Relaxed structures from a DFT study of the bcc Mo(110) / D022 Al3V(112) junction

They can include metastable forms and reference structures, such as a clean host or a free molecule. Learned potentials proposed many of the starting structures, and made any amorphous part.

The stack (45 Al, 55 Mo and 15 V atoms), relaxed in r2SCAN under constraints:
115
Lattice="5.2604 0 0 0 14.7363 0 0 0 34" pbc="T T F"
Mo 1.435 0.67 6.5
Mo 4.304 2.009 6.5
Mo 1.913 3.349 6.5
Mo 4.782 4.689 6.5
Mo 2.391 6.028 6.5
Mo 0 7.368 6.5
Mo 2.869 8.708 6.5
Mo 0.478 10.047 6.5
Mo 3.348 11.387 6.5
Mo 0.956 12.727 6.5
Mo 3.826 14.066 6.5
Mo 0 0 8.725
Mo 2.869 1.34 8.725
Mo 0.478 2.679 8.725
Mo 3.348 4.019 8.725
Mo 0.956 5.359 8.725
Mo 3.826 6.698 8.725
Mo 1.435 8.038 8.725
Mo 4.304 9.378 8.725
Mo 1.913 10.717 8.725
Mo 4.782 12.057 8.725
Mo 2.391 13.397 8.725
Mo 1.433 0.669 10.951
Mo 4.309 2.003 10.95
Mo 1.914 3.348 10.951
Mo 4.78 4.687 10.956
Mo 2.389 6.029 10.951
Mo 5.259 7.364 10.952
Mo 2.868 8.712 10.952
Mo 0.477 10.046 10.957
Mo 3.349 11.391 10.952
Mo 0.958 12.725 10.954
Mo 3.823 14.072 10.951
Mo 2.872 1.34 13.172
Mo 0.487 2.684 13.169
Mo 3.357 4.012 13.163
Mo 0.952 5.348 13.182
Mo 3.812 6.706 13.174
Mo 1.437 8.033 13.159
Mo 4.306 9.372 13.174
Mo 1.91 10.717 13.186
Mo 4.776 12.072 13.171
Mo 2.389 13.397 13.171
Mo 0.011 14.727 13.174
Mo 3.369 11.43 15.349
Mo 1.433 0.661 15.361
Mo 4.355 1.989 15.366
Mo 2.025 3.385 15.405
Mo 4.772 4.68 15.384
Mo 2.349 6.055 15.354
Mo 0.021 7.37 15.377
Mo 2.868 8.728 15.429
Mo 0.502 9.987 15.35
Mo 0.853 12.656 15.427
Mo 3.782 14.115 15.416
Al 2.782 0.853 17.628
Al 0.381 5.725 17.625
Al 2.619 10.547 17.648
Al 0.122 0.735 17.666
Al 3.96 3.298 17.652
V 1.527 8.099 17.688
Al 4.179 8.165 17.682
Al 4.194 12.995 17.709
V 1.31 3.17 17.761
Al 2.986 5.74 17.817
Al 0.065 10.715 17.785
V 1.601 13.079 17.755
Al 1.455 1.796 19.946
V 4.092 1.822 19.936
Al 0.111 4.292 19.914
Al 2.815 9.182 19.942
Al 2.821 14.112 19.922
Al 2.745 4.258 19.966
Al 1.488 6.719 19.963
V 4.12 6.743 19.975
Al 0.179 9.186 19.955
Al 1.495 11.638 19.964
V 4.119 11.634 19.968
Al 0.184 14.1 19.951
V 1.482 0.394 22.174
Al 4.112 0.396 22.18
Al 2.79 2.844 22.186
Al 0.164 2.856 22.173
V 1.473 5.306 22.177
Al 4.104 5.297 22.191
Al 0.167 7.761 22.189
Al 2.793 7.764 22.188
V 1.483 10.218 22.174
Al 4.112 10.216 22.196
Al 0.17 12.675 22.188
Al 2.796 12.682 22.183
Al 0.164 1.428 24.421
Al 2.793 1.428 24.421
Al 1.479 3.884 24.421
V 4.109 3.884 24.421
Al 0.164 6.34 24.421
Al 2.793 6.34 24.421
Al 1.479 8.796 24.421
V 4.109 8.796 24.421
Al 0.164 11.252 24.421
Al 2.793 11.252 24.421
Al 1.479 13.708 24.421
V 4.109 13.708 24.421
V 1.479 2.45 26.649
Al 4.109 2.45 26.649
Al 0.163 4.906 26.649
Al 2.795 4.906 26.649
V 1.479 7.362 26.649
Al 4.109 7.362 26.649
Al 0.163 9.819 26.649
Al 2.795 9.819 26.649
V 1.479 12.275 26.649
Al 4.109 12.275 26.649
Al 0.163 14.731 26.649
Al 2.795 14.731 26.649

The stack (45 Al, 55 Mo and 15 V atoms), relaxed in r2SCAN under constraints:
115
Lattice="5.2604 0 0 0 14.7363 0 0 0 34" pbc="T T F"
Mo 1.435 0.67 6.5
Mo 4.304 2.009 6.5
Mo 1.913 3.349 6.5
Mo 4.782 4.689 6.5
Mo 2.391 6.028 6.5
Mo 0 7.368 6.5
Mo 2.869 8.708 6.5
Mo 0.478 10.047 6.5
Mo 3.348 11.387 6.5
Mo 0.956 12.727 6.5
Mo 3.826 14.066 6.5
Mo 0 0 8.725
Mo 2.869 1.34 8.725
Mo 0.478 2.679 8.725
Mo 3.348 4.019 8.725
Mo 0.956 5.359 8.725
Mo 3.826 6.698 8.725
Mo 1.435 8.038 8.725
Mo 4.304 9.378 8.725
Mo 1.913 10.717 8.725
Mo 4.782 12.057 8.725
Mo 2.391 13.397 8.725
Mo 1.438 0.668 10.948
Mo 3.35 11.387 10.949
Mo 4.306 2.012 10.956
Mo 1.912 3.346 10.959
Mo 4.784 4.69 10.958
Mo 2.394 6.022 10.955
Mo 0.002 7.37 10.95
Mo 2.872 8.705 10.951
Mo 0.481 10.046 10.951
Mo 0.955 12.733 10.953
Mo 3.826 14.069 10.954
Mo 5.24 0.003 13.184
Mo 2.868 1.335 13.177
Mo 0.478 2.668 13.179
Mo 3.344 4.012 13.194
Mo 0.957 5.368 13.175
Mo 3.836 6.706 13.162
Mo 1.457 8.03 13.177
Mo 4.319 9.371 13.17
Mo 1.908 10.722 13.16
Mo 4.781 12.054 13.161
Mo 2.376 13.396 13.162
Mo 4.78 4.757 15.339
Mo 3.312 11.37 15.293
Mo 1.497 0.658 15.368
Mo 1.885 3.294 15.37
Mo 2.382 6.002 15.431
Mo 5.248 7.381 15.4
Mo 2.923 8.701 15.367
Mo 0.471 10.043 15.38
Mo 0.954 12.755 15.434
Mo 3.81 14.069 15.366
Mo 4.385 2.062 15.48
Al 4.628 8.981 17.603
Al 2.288 13.866 17.619
V 3.424 1.566 17.723
Al 0.831 1.707 17.686
Al 0.898 6.417 17.678
V 3.548 6.502 17.71
Al 0.895 11.427 17.724
Al 4.944 13.955 17.713
Al 4.846 4.034 17.811
Al 2.287 4.169 17.753
Al 2.011 9 17.756
V 3.544 11.425 17.783
Al 3.508 0.17 19.949
Al 4.838 7.561 19.921
Al 2.198 12.485 19.945
Al 4.832 12.473 19.944
V 0.882 0.2 19.954
Al 4.805 2.626 19.999
Al 2.174 2.65 19.954
V 0.879 5.091 19.988
Al 3.515 5.097 19.988
Al 2.196 7.547 19.954
V 0.878 10.007 19.966
Al 3.503 9.998 19.959
Al 2.199 1.217 22.188
Al 4.824 1.207 22.204
Al 0.877 3.667 22.212
V 3.506 3.671 22.19
Al 2.194 6.131 22.2
Al 4.821 6.137 22.191
Al 0.877 8.586 22.194
V 3.508 8.584 22.179
Al 2.195 11.044 22.188
Al 4.821 11.043 22.189
Al 0.881 13.494 22.191
V 3.511 13.499 22.181
V 0.878 2.251 24.43
Al 3.508 2.251 24.43
Al 2.193 4.707 24.43
Al 4.822 4.707 24.43
V 0.878 7.163 24.43
Al 3.508 7.163 24.43
Al 2.193 9.619 24.43
Al 4.822 9.619 24.43
V 0.878 12.075 24.43
Al 3.508 12.075 24.43
Al 2.193 14.531 24.43
Al 4.822 14.531 24.43
Al 0.878 0.817 26.658
V 3.508 0.817 26.658
Al 2.192 3.273 26.658
Al 4.824 3.273 26.658
Al 0.878 5.729 26.658
V 3.508 5.729 26.658
Al 2.192 8.185 26.658
Al 4.824 8.185 26.658
Al 0.878 10.641 26.658
V 3.508 10.641 26.658
Al 2.192 13.097 26.658
Al 4.824 13.097 26.658

The stack (45 Al, 55 Mo and 15 V atoms), relaxed in r2SCAN under constraints:
115
Lattice="5.2604 0 0 0 14.7363 0 0 0 34" pbc="T T F"
Mo 1.435 0.67 6.5
Mo 4.304 2.009 6.5
Mo 1.913 3.349 6.5
Mo 4.782 4.689 6.5
Mo 2.391 6.028 6.5
Mo 0 7.368 6.5
Mo 2.869 8.708 6.5
Mo 0.478 10.047 6.5
Mo 3.348 11.387 6.5
Mo 0.956 12.727 6.5
Mo 3.826 14.066 6.5
Mo 0 0 8.725
Mo 2.869 1.34 8.725
Mo 0.478 2.679 8.725
Mo 3.348 4.019 8.725
Mo 0.956 5.359 8.725
Mo 3.826 6.698 8.725
Mo 1.435 8.038 8.725
Mo 4.304 9.378 8.725
Mo 1.913 10.717 8.725
Mo 4.782 12.057 8.725
Mo 2.391 13.397 8.725
Mo 1.914 3.348 10.948
Mo 3.828 14.066 10.947
Mo 1.434 0.674 10.953
Mo 4.303 2.012 10.954
Mo 4.783 4.692 10.957
Mo 2.389 6.027 10.96
Mo 0.001 7.369 10.959
Mo 2.872 8.702 10.957
Mo 0.48 10.049 10.95
Mo 3.349 11.384 10.951
Mo 0.959 12.723 10.951
Mo 2.853 1.34 13.162
Mo 0.455 2.684 13.182
Mo 3.345 4.014 13.174
Mo 0.956 5.349 13.181
Mo 3.822 6.693 13.196
Mo 1.435 8.049 13.176
Mo 4.314 9.385 13.165
Mo 1.937 10.711 13.18
Mo 4.802 12.049 13.168
Mo 2.393 13.4 13.162
Mo 0.004 14.733 13.158
Mo 0.004 7.434 15.34
Mo 3.825 14.067 15.278
Mo 1.434 0.685 15.429
Mo 4.278 2.015 15.363
Mo 1.967 3.339 15.367
Mo 2.367 5.966 15.367
Mo 2.838 8.668 15.441
Mo 0.457 10.063 15.402
Mo 3.394 11.386 15.369
Mo 0.953 12.713 15.397
Mo 4.84 4.732 15.481
Al 2.68 1.762 17.611
Al 5.007 11.614 17.611
Al 0.069 1.84 17.731
V 3.809 4.193 17.714
Al 1.214 4.329 17.687
Al 1.258 9.03 17.677
V 3.915 9.124 17.725
Al 2.373 11.603 17.735
Al 1.201 14.071 17.732
Al 5.154 6.648 17.791
Al 2.6 6.799 17.791
V 3.84 14.02 17.78
Al 2.536 0.372 19.94
Al 5.192 10.182 19.923
Al 5.169 0.356 19.95
V 1.237 2.822 19.96
Al 3.864 2.794 19.951
Al 5.168 5.249 19.996
Al 2.536 5.267 19.966
V 1.233 7.71 19.989
Al 3.87 7.718 19.994
Al 2.549 10.168 19.953
V 1.223 12.628 19.966
Al 3.847 12.615 19.959
Al 1.231 1.377 22.193
V 3.861 1.382 22.18
Al 2.551 3.835 22.192
Al 5.176 3.829 22.205
Al 1.23 6.289 22.215
V 3.86 6.291 22.193
Al 2.546 8.752 22.201
Al 5.174 8.758 22.194
Al 1.228 11.207 22.193
V 3.859 11.204 22.181
Al 2.545 13.664 22.187
Al 5.172 13.661 22.189
Al 2.545 2.415 24.431
Al 5.174 2.415 24.431
V 1.229 4.871 24.431
Al 3.86 4.871 24.431
Al 2.545 7.327 24.431
Al 5.174 7.327 24.431
V 1.229 9.783 24.431
Al 3.86 9.783 24.431
Al 2.545 12.239 24.431
Al 5.174 12.239 24.431
V 1.229 14.695 24.431
Al 3.86 14.695 24.431
Al 2.544 0.981 26.659
Al 5.175 0.981 26.659
Al 1.229 3.437 26.659
V 3.86 3.437 26.659
Al 2.544 5.893 26.659
Al 5.175 5.893 26.659
Al 1.229 8.349 26.659
V 3.86 8.349 26.659
Al 2.544 10.805 26.659
Al 5.175 10.805 26.659
Al 1.229 13.261 26.659
V 3.86 13.261 26.659

The stack (45 Al, 55 Mo and 15 V atoms), relaxed in r2SCAN under constraints:
115
Lattice="5.2604 0 0 0 14.7363 0 0 0 34" pbc="T T F"
Mo 1.435 0.67 6.5
Mo 4.304 2.009 6.5
Mo 1.913 3.349 6.5
Mo 4.782 4.689 6.5
Mo 2.391 6.028 6.5
Mo 0 7.368 6.5
Mo 2.869 8.708 6.5
Mo 0.478 10.047 6.5
Mo 3.348 11.387 6.5
Mo 0.956 12.727 6.5
Mo 3.826 14.066 6.5
Mo 0 0 8.725
Mo 2.869 1.34 8.725
Mo 0.478 2.679 8.725
Mo 3.348 4.019 8.725
Mo 0.956 5.359 8.725
Mo 3.826 6.698 8.725
Mo 1.435 8.038 8.725
Mo 4.304 9.378 8.725
Mo 1.913 10.717 8.725
Mo 4.782 12.057 8.725
Mo 2.391 13.397 8.725
Mo 0.48 10.047 10.947
Mo 3.827 14.065 10.948
Mo 1.435 0.673 10.956
Mo 4.302 2.007 10.959
Mo 1.914 3.35 10.958
Mo 4.785 4.683 10.956
Mo 2.393 6.029 10.95
Mo 0.002 7.365 10.951
Mo 2.872 8.704 10.951
Mo 3.346 11.391 10.953
Mo 0.955 12.729 10.953
Mo 2.868 1.329 13.18
Mo 0.474 2.673 13.195
Mo 3.347 4.03 13.175
Mo 0.966 5.365 13.164
Mo 3.849 6.691 13.179
Mo 1.454 8.029 13.167
Mo 4.305 9.381 13.16
Mo 1.916 10.714 13.157
Mo 4.765 12.056 13.161
Mo 2.367 13.401 13.181
Mo 5.257 14.73 13.174
Mo 1.915 3.415 15.338
Mo 0.477 10.047 15.276
Mo 4.279 1.946 15.366
Mo 4.75 4.649 15.44
Mo 2.369 6.043 15.401
Mo 0.046 7.367 15.368
Mo 2.865 8.694 15.395
Mo 3.346 11.402 15.428
Mo 0.93 12.732 15.362
Mo 3.879 14.055 15.366
Mo 1.492 0.712 15.48
Al 1.66 7.596 17.61
Al 4.596 12.479 17.611
V 0.464 0.175 17.713
Al 3.13 0.313 17.687
Al 3.174 5.012 17.676
V 0.57 5.106 17.724
Al 4.288 7.586 17.734
Al 3.117 10.054 17.731
Al 1.985 12.56 17.729
Al 1.812 2.631 17.791
Al 4.518 2.781 17.788
V 0.496 10.003 17.779
Al 1.847 6.165 19.922
Al 1.825 11.075 19.949
Al 4.452 11.09 19.939
Al 1.823 1.231 19.996
Al 4.452 1.25 19.965
Al 0.526 3.701 19.993
V 3.149 3.692 19.989
Al 4.465 6.151 19.952
Al 0.502 8.598 19.958
V 3.139 8.61 19.965
Al 0.52 13.512 19.951
V 3.153 13.541 19.959
V 0.516 2.273 22.193
Al 3.146 2.271 22.216
Al 1.83 4.741 22.194
Al 4.462 4.735 22.201
V 0.515 7.187 22.181
Al 3.144 7.189 22.193
Al 1.827 9.644 22.189
Al 4.461 9.647 22.188
V 0.516 12.101 22.18
Al 3.147 12.096 22.193
Al 1.832 14.548 22.205
Al 4.467 14.554 22.192
Al 0.515 0.854 24.432
V 3.145 0.854 24.432
Al 1.83 3.31 24.432
Al 4.461 3.31 24.432
Al 0.515 5.766 24.432
V 3.145 5.766 24.432
Al 1.83 8.222 24.432
Al 4.461 8.222 24.432
Al 0.515 10.678 24.432
V 3.145 10.678 24.432
Al 1.83 13.134 24.432
Al 4.461 13.134 24.432
Al 1.831 1.876 26.66
Al 4.46 1.876 26.66
V 0.515 4.332 26.66
Al 3.145 4.332 26.66
Al 1.831 6.788 26.66
Al 4.46 6.788 26.66
V 0.515 9.244 26.66
Al 3.145 9.244 26.66
Al 1.831 11.7 26.66
Al 4.46 11.7 26.66
V 0.515 14.156 26.66
Al 3.145 14.156 26.66

The stack (45 Al, 55 Mo and 15 V atoms, net moment 4.2 μB), relaxed in r2SCAN under constraints:
115
Lattice="5.2604 0 0 0 14.7363 0 0 0 34" pbc="T T F"
Mo 1.435 0.67 6.5
Mo 4.304 2.009 6.5
Mo 1.913 3.349 6.5
Mo 4.782 4.689 6.5
Mo 2.391 6.028 6.5
Mo 0 7.368 6.5
Mo 2.869 8.708 6.5
Mo 0.478 10.047 6.5
Mo 3.348 11.387 6.5
Mo 0.956 12.727 6.5
Mo 3.826 14.066 6.5
Mo 0 0 8.725
Mo 2.869 1.34 8.725
Mo 0.478 2.679 8.725
Mo 3.348 4.019 8.725
Mo 0.956 5.359 8.725
Mo 3.826 6.698 8.725
Mo 1.435 8.038 8.725
Mo 4.304 9.378 8.725
Mo 1.913 10.717 8.725
Mo 4.782 12.057 8.725
Mo 2.391 13.397 8.725
Mo 1.435 0.669 10.951
Mo 4.309 2.004 10.951
Mo 1.915 3.349 10.952
Mo 4.781 4.688 10.956
Mo 2.39 6.03 10.952
Mo 0 7.365 10.952
Mo 2.869 8.713 10.952
Mo 0.478 10.047 10.957
Mo 3.35 11.392 10.952
Mo 0.959 12.726 10.954
Mo 3.825 14.072 10.951
Mo 2.874 1.341 13.172
Mo 0.489 2.686 13.17
Mo 3.359 4.014 13.165
Mo 0.953 5.35 13.183
Mo 3.814 6.707 13.176
Mo 1.439 8.035 13.16
Mo 4.309 9.374 13.174
Mo 1.912 10.719 13.186
Mo 4.778 12.074 13.171
Mo 2.391 13.398 13.171
Mo 0.012 14.728 13.175
Mo 1.435 0.664 15.361
Mo 4.356 1.991 15.366
Mo 2.026 3.386 15.404
Mo 4.775 4.681 15.385
Mo 2.353 6.058 15.356
Mo 0.024 7.374 15.379
Mo 2.871 8.731 15.428
Mo 0.507 9.991 15.35
Mo 3.373 11.432 15.35
Mo 0.858 12.657 15.428
Mo 3.787 14.117 15.417
Al 2.782 0.857 17.626
Al 3.956 3.303 17.649
Al 0.37 5.732 17.627
Al 2.608 10.551 17.643
Al 0.121 0.737 17.663
V 1.521 8.102 17.69
Al 4.172 8.162 17.681
Al 4.187 12.998 17.711
V 1.306 3.176 17.767
Al 2.974 5.741 17.824
Al 0.054 10.716 17.783
V 1.594 13.085 17.759
Al 1.452 1.798 19.946
V 4.089 1.828 19.936
Al 0.107 4.298 19.915
Al 2.809 9.186 19.938
Al 0.18 14.103 19.948
Al 2.817 14.115 19.921
Al 2.742 4.261 19.968
Al 1.482 6.721 19.963
V 4.114 6.747 19.976
Al 0.173 9.189 19.953
Al 1.49 11.639 19.963
V 4.114 11.639 19.97
V 1.48 0.399 22.17
Al 4.11 0.4 22.18
Al 2.786 2.847 22.187
Al 0.165 2.86 22.173
V 1.47 5.31 22.176
Al 4.101 5.302 22.192
Al 0.167 7.765 22.188
Al 2.788 7.767 22.187
V 1.48 10.222 22.171
Al 4.109 10.219 22.196
Al 0.17 12.677 22.186
Al 2.791 12.684 22.181
Al 0.164 1.428 24.421
Al 2.793 1.428 24.421
Al 1.479 3.884 24.421
V 4.109 3.884 24.421
Al 0.164 6.34 24.421
Al 2.793 6.34 24.421
Al 1.479 8.796 24.421
V 4.109 8.796 24.421
Al 0.164 11.252 24.421
Al 2.793 11.252 24.421
Al 1.479 13.708 24.421
V 4.109 13.708 24.421
V 1.479 2.45 26.649
Al 4.109 2.45 26.649
Al 0.163 4.906 26.649
Al 2.795 4.906 26.649
V 1.479 7.362 26.649
Al 4.109 7.362 26.649
Al 0.163 9.819 26.649
Al 2.795 9.819 26.649
V 1.479 12.275 26.649
Al 4.109 12.275 26.649
Al 0.163 14.731 26.649
Al 2.795 14.731 26.649

The stack (45 Al, 55 Mo and 15 V atoms, net moment 4.5 μB), relaxed in r2SCAN under constraints:
115
Lattice="5.2604 0 0 0 14.7363 0 0 0 34" pbc="T T F"
Mo 1.435 0.67 6.5
Mo 4.304 2.009 6.5
Mo 1.913 3.349 6.5
Mo 4.782 4.689 6.5
Mo 2.391 6.028 6.5
Mo 0 7.368 6.5
Mo 2.869 8.708 6.5
Mo 0.478 10.047 6.5
Mo 3.348 11.387 6.5
Mo 0.956 12.727 6.5
Mo 3.826 14.066 6.5
Mo 0 0 8.725
Mo 2.869 1.34 8.725
Mo 0.478 2.679 8.725
Mo 3.348 4.019 8.725
Mo 0.956 5.359 8.725
Mo 3.826 6.698 8.725
Mo 1.435 8.038 8.725
Mo 4.304 9.378 8.725
Mo 1.913 10.717 8.725
Mo 4.782 12.057 8.725
Mo 2.391 13.397 8.725
Mo 1.914 3.347 10.949
Mo 3.827 14.066 10.948
Mo 1.433 0.674 10.954
Mo 4.303 2.012 10.954
Mo 4.782 4.692 10.957
Mo 2.389 6.026 10.96
Mo 0.001 7.368 10.959
Mo 2.872 8.702 10.957
Mo 0.48 10.048 10.95
Mo 3.349 11.384 10.952
Mo 0.959 12.723 10.952
Mo 2.852 1.338 13.164
Mo 0.454 2.683 13.183
Mo 3.344 4.013 13.175
Mo 0.955 5.348 13.182
Mo 3.821 6.692 13.197
Mo 1.434 8.048 13.177
Mo 4.312 9.384 13.166
Mo 1.936 10.71 13.181
Mo 4.801 12.048 13.168
Mo 2.392 13.4 13.163
Mo 0.003 14.733 13.16
Mo 0.002 7.433 15.341
Mo 3.825 14.065 15.281
Mo 1.435 0.685 15.43
Mo 4.276 2.014 15.365
Mo 1.965 3.338 15.368
Mo 2.366 5.965 15.368
Mo 2.836 8.668 15.443
Mo 0.455 10.062 15.402
Mo 3.392 11.384 15.369
Mo 0.954 12.712 15.397
Mo 4.838 4.732 15.481
Al 2.679 1.769 17.612
Al 5.005 11.622 17.607
Al 0.069 1.848 17.731
V 3.809 4.2 17.718
Al 1.214 4.337 17.685
Al 1.258 9.038 17.679
V 3.914 9.132 17.726
Al 2.374 11.612 17.736
Al 1.198 14.076 17.732
Al 5.152 6.656 17.794
Al 2.598 6.807 17.788
V 3.837 14.031 17.782
Al 2.534 0.379 19.939
Al 5.168 0.363 19.95
Al 5.191 10.189 19.921
V 1.236 2.83 19.96
Al 3.863 2.799 19.951
Al 2.534 5.274 19.964
Al 5.167 5.255 19.996
V 1.231 7.717 19.991
Al 3.869 7.723 19.993
Al 2.547 10.175 19.951
V 1.222 12.636 19.967
Al 3.846 12.621 19.957
Al 1.23 1.383 22.193
V 3.86 1.388 22.177
Al 2.552 3.84 22.191
Al 5.173 3.833 22.204
Al 1.229 6.294 22.215
V 3.859 6.297 22.191
Al 2.548 8.756 22.2
Al 5.171 8.763 22.192
Al 1.228 11.212 22.193
V 3.859 11.21 22.177
Al 2.547 13.669 22.186
Al 5.169 13.666 22.188
Al 2.545 2.415 24.431
Al 5.174 2.415 24.431
V 1.229 4.871 24.431
Al 3.86 4.871 24.431
Al 2.545 7.327 24.431
Al 5.174 7.327 24.431
V 1.229 9.783 24.431
Al 3.86 9.783 24.431
Al 2.545 12.239 24.431
Al 5.174 12.239 24.431
V 1.229 14.695 24.431
Al 3.86 14.695 24.431
Al 2.544 0.981 26.659
Al 5.175 0.981 26.659
Al 1.229 3.437 26.659
V 3.86 3.437 26.659
Al 2.544 5.893 26.659
Al 5.175 5.893 26.659
Al 1.229 8.349 26.659
V 3.86 8.349 26.659
Al 2.544 10.805 26.659
Al 5.175 10.805 26.659
Al 1.229 13.261 26.659
V 3.86 13.261 26.659

One of the parted halves (55 Mo atoms), relaxed in r2SCAN with the first 22 atoms held:
55
Lattice="5.2604 0 0 0 14.7363 0 0 0 34" pbc="T T F"
Mo 1.435 0.67 6.5
Mo 4.304 2.009 6.5
Mo 1.913 3.349 6.5
Mo 4.782 4.689 6.5
Mo 2.391 6.028 6.5
Mo 0 7.368 6.5
Mo 2.869 8.708 6.5
Mo 0.478 10.047 6.5
Mo 3.348 11.387 6.5
Mo 0.956 12.727 6.5
Mo 3.826 14.066 6.5
Mo 0 0 8.725
Mo 2.869 1.34 8.725
Mo 0.478 2.679 8.725
Mo 3.348 4.019 8.725
Mo 0.956 5.359 8.725
Mo 3.826 6.698 8.725
Mo 1.435 8.038 8.725
Mo 4.304 9.378 8.725
Mo 1.913 10.717 8.725
Mo 4.782 12.057 8.725
Mo 2.391 13.397 8.725
Mo 1.434 0.67 10.952
Mo 4.304 2.009 10.952
Mo 1.913 3.349 10.952
Mo 4.782 4.689 10.952
Mo 2.391 6.028 10.952
Mo 0 7.368 10.952
Mo 2.869 8.707 10.952
Mo 0.478 10.047 10.952
Mo 3.347 11.387 10.952
Mo 0.956 12.727 10.952
Mo 3.825 14.066 10.952
Mo 0 0 13.191
Mo 2.869 1.339 13.191
Mo 0.478 2.679 13.19
Mo 3.347 4.018 13.191
Mo 0.956 5.359 13.19
Mo 3.826 6.698 13.19
Mo 1.435 8.038 13.19
Mo 4.304 9.378 13.19
Mo 1.913 10.717 13.19
Mo 4.782 12.057 13.19
Mo 2.391 13.397 13.19
Mo 1.434 0.67 15.307
Mo 4.303 2.01 15.307
Mo 1.912 3.349 15.307
Mo 4.782 4.689 15.307
Mo 2.391 6.029 15.307
Mo -0.001 7.367 15.307
Mo 2.869 8.707 15.307
Mo 0.478 10.046 15.307
Mo 3.346 11.386 15.307
Mo 0.955 12.727 15.307
Mo 3.825 14.066 15.307

One of the parted halves (45 Al and 15 V atoms), relaxed in r2SCAN with the first 24 atoms held:
60
Lattice="5.2604 0 0 0 14.7363 0 0 0 34" pbc="T T F"
Al 0.164 1.428 24.421
Al 2.793 1.428 24.421
Al 1.479 3.884 24.421
V 4.109 3.884 24.421
Al 0.164 6.34 24.421
Al 2.793 6.34 24.421
Al 1.479 8.796 24.421
V 4.109 8.796 24.421
Al 0.164 11.252 24.421
Al 2.793 11.252 24.421
Al 1.479 13.708 24.421
V 4.109 13.708 24.421
V 1.479 2.45 26.649
Al 4.109 2.45 26.649
Al 0.163 4.906 26.649
Al 2.795 4.906 26.649
V 1.479 7.362 26.649
Al 4.109 7.362 26.649
Al 0.163 9.819 26.649
Al 2.795 9.819 26.649
V 1.479 12.275 26.649
Al 4.109 12.275 26.649
Al 0.163 14.731 26.649
Al 2.795 14.731 26.649
Al 4.111 3.26 17.553
Al 4.109 8.172 17.554
Al 4.109 13.084 17.554
Al 0.205 0.822 17.669
Al 2.755 0.823 17.669
Al 0.204 5.735 17.669
Al 2.755 5.735 17.669
Al 0.204 10.647 17.67
Al 2.754 10.647 17.669
V 1.48 3.2 17.848
V 1.479 8.112 17.849
V 1.479 13.024 17.849
Al 0.159 4.256 19.92
Al 2.8 4.256 19.92
Al 0.159 9.168 19.92
Al 2.8 9.168 19.92
Al 0.159 14.08 19.92
Al 2.8 14.08 19.92
Al 1.48 1.769 19.97
V 4.11 1.808 19.957
Al 1.479 6.681 19.97
V 4.11 6.72 19.957
Al 1.479 11.593 19.971
V 4.109 11.632 19.957
V 1.479 0.388 22.199
Al 4.11 0.383 22.174
Al 0.167 2.848 22.18
Al 2.792 2.848 22.18
V 1.479 5.3 22.199
Al 4.109 5.294 22.174
Al 0.167 7.76 22.18
Al 2.792 7.76 22.18
V 1.479 10.212 22.199
Al 4.109 10.206 22.174
Al 0.166 12.672 22.18
Al 2.792 12.672 22.18

One of the parted halves (45 Al and 15 V atoms, net moment 9.6 μB), relaxed in r2SCAN with the first 24 atoms held:
60
Lattice="5.2604 0 0 0 14.7363 0 0 0 34" pbc="T T F"
Al 0.164 1.428 24.421
Al 2.793 1.428 24.421
Al 1.479 3.884 24.421
V 4.109 3.884 24.421
Al 0.164 6.34 24.421
Al 2.793 6.34 24.421
Al 1.479 8.796 24.421
V 4.109 8.796 24.421
Al 0.164 11.252 24.421
Al 2.793 11.252 24.421
Al 1.479 13.708 24.421
V 4.109 13.708 24.421
V 1.479 2.45 26.649
Al 4.109 2.45 26.649
Al 0.163 4.906 26.649
Al 2.795 4.906 26.649
V 1.479 7.362 26.649
Al 4.109 7.362 26.649
Al 0.163 9.819 26.649
Al 2.795 9.819 26.649
V 1.479 12.275 26.649
Al 4.109 12.275 26.649
Al 0.163 14.731 26.649
Al 2.795 14.731 26.649
Al 4.108 3.263 17.534
Al 4.108 8.175 17.535
Al 4.106 13.086 17.536
Al 0.183 0.806 17.632
Al 2.771 0.806 17.628
Al 0.183 5.719 17.631
Al 2.773 5.717 17.63
Al 0.183 10.631 17.629
Al 2.771 10.63 17.628
V 1.477 3.209 17.832
V 1.478 8.121 17.832
V 1.476 13.033 17.833
V 4.106 1.813 19.943
Al 0.151 4.274 19.925
Al 2.803 4.275 19.926
V 4.109 6.727 19.944
Al 0.151 9.187 19.925
Al 2.803 9.187 19.925
V 4.106 11.637 19.943
Al 0.15 14.098 19.925
Al 2.803 14.099 19.924
Al 1.476 1.769 19.968
Al 1.478 6.681 19.968
Al 1.477 11.593 19.968
V 1.475 0.392 22.198
Al 4.106 0.392 22.176
Al 0.169 2.853 22.177
Al 2.785 2.853 22.177
V 1.477 5.304 22.198
Al 4.107 5.303 22.174
Al 0.169 7.765 22.177
Al 2.786 7.765 22.178
V 1.476 10.217 22.198
Al 4.106 10.216 22.175
Al 0.168 12.677 22.177
Al 2.785 12.678 22.177
